Relaxed structures: P-3m1 Nd2O2S(0001) on Fm-3m CeO2(111)

1 cell of Nd2O2S(0001) on 1 of CeO2(111), with [2-1-10] along [10-1]; the film is strained by −3.1% and −3.1% in the plane and +3.0% along its normal. The learned potential PET-MAD placed the film on the substrate, for up to three pairs of terminations. DFT then relaxed up to 6 Å on each side of the interface, with the rest of the substrate held and the rest of the film rigid, and the same atoms of each slab alone.

The interface (6 Ce, 6 Nd, 18 O and 3 S atoms), relaxed in r2SCAN+rVV10:
33
Lattice="3.8341 0 0 -1.917 3.3204 0 0 0 51.84" pbc="T T F"
O 0.004 0.002 6.673
Ce 1.919 1.106 7.428
O 0.002 2.215 8.226
O 1.918 1.107 9.747
Ce -0.002 2.216 10.543
O 0 0 11.317
O 0 2.214 12.88
Ce 0 0 13.663
O 1.917 1.107 14.445
O 0 0 16.011
Ce 1.917 1.107 16.793
O 0 2.214 17.576
O 1.917 1.107 19.145
Ce 0 2.214 19.928
O 0 0 20.714
O 0 2.214 22.274
Ce 0 0 23.058
O 1.917 1.107 23.812
O 0 0 25.504
Nd 1.917 1.107 26.183
S -0.001 2.214 28.137
Nd 3.833 0 30.091
O 1.916 1.107 30.752
O 3.833 0.001 32.517
Nd 1.916 1.108 33.18
S -0.001 2.215 35.142
Nd 3.833 0 37.105
O 1.916 1.107 37.767
O 3.833 0.001 39.532
Nd 1.912 1.106 40.251
S -0.004 2.217 42.266
Nd 3.829 0.001 44.291
O 1.912 1.106 44.956

The strained slab of P-3m1 Nd2O2S(0001) alone (6 Nd, 6 O and 3 S atoms), relaxed in r2SCAN+rVV10:
15
Lattice="3.8341 0 0 -1.917 3.3204 0 0 0 33.6" pbc="T T F"
O 3.831 0.001 7.18
Nd 1.914 1.108 7.835
S -0.003 2.214 9.793
Nd 3.831 0.001 11.749
O 1.914 1.107 12.41
O 3.83 0.001 14.175
Nd 1.913 1.108 14.838
S -0.003 2.215 16.8
Nd 3.831 0.001 18.763
O 1.914 1.107 19.426
O 3.83 0.001 21.191
Nd 1.909 1.107 21.91
S -0.007 2.217 23.924
Nd 3.826 0.001 25.95
O 1.909 1.107 26.615
